Relaxed structures from a DFT study of perovskite LaScO3; (111) film at -2% biaxial strain

They can include metastable forms, forms that only their symmetry keeps from distorting, and reference structures, such as a clean host or a free molecule. Many lattices were held, and may come from another functional. Learned potentials proposed many of the starting structures, and made any amorphous part.

A crystal, started in the perovskite structure (LaScO3), relaxed in PBEsol while clamped as a (111) film:
{"group": "P2_1/c", "cell": {"a": 7.945, "b": 5.581, "c": 5.773, "beta": 91.87}, "sites": [["La", "4e", 0.2504, 0.5118, 0.0477], ["O", "4e", 0.0529, 0.7058, 0.795], ["O", "4e", 0.2499, 0.0997, 0.9665], ["O", "4e", 0.4476, 0.7003, 0.7977], ["Sc", "2a", 0, 0, 0], ["Sc", "2b", 0.5, 0, 0]]}

A crystal, started in the perovskite structure (LaScO3), relaxed in r2SCAN+rVV10 while clamped as a (111) film:
{"group": "P2_1/c", "cell": {"a": 7.979, "b": 5.601, "c": 5.785, "beta": 91.87}, "sites": [["La", "4e", 0.2503, 0.5108, 0.0453], ["O", "4e", 0.051, 0.7058, 0.7947], ["O", "4e", 0.25, 0.0968, 0.969], ["O", "4e", 0.4491, 0.7007, 0.7971], ["Sc", "2a", 0, 0, 0], ["Sc", "2b", 0.5, 0, 0]]}

A crystal, started in the perovskite structure (LaScO3), relaxed in LDA while clamped as a (111) film:
{"group": "P2_1/c", "cell": {"a": 7.878, "b": 5.534, "c": 5.725, "beta": 91.89}, "sites": [["La", "4e", 0.2503, 0.5116, 0.0477], ["O", "4e", 0.0521, 0.7066, 0.7942], ["O", "4e", 0.2499, 0.0981, 0.9678], ["O", "4e", 0.4484, 0.7001, 0.7976], ["Sc", "2a", 0, 0, 0], ["Sc", "2b", 0.5, 0, 0]]}
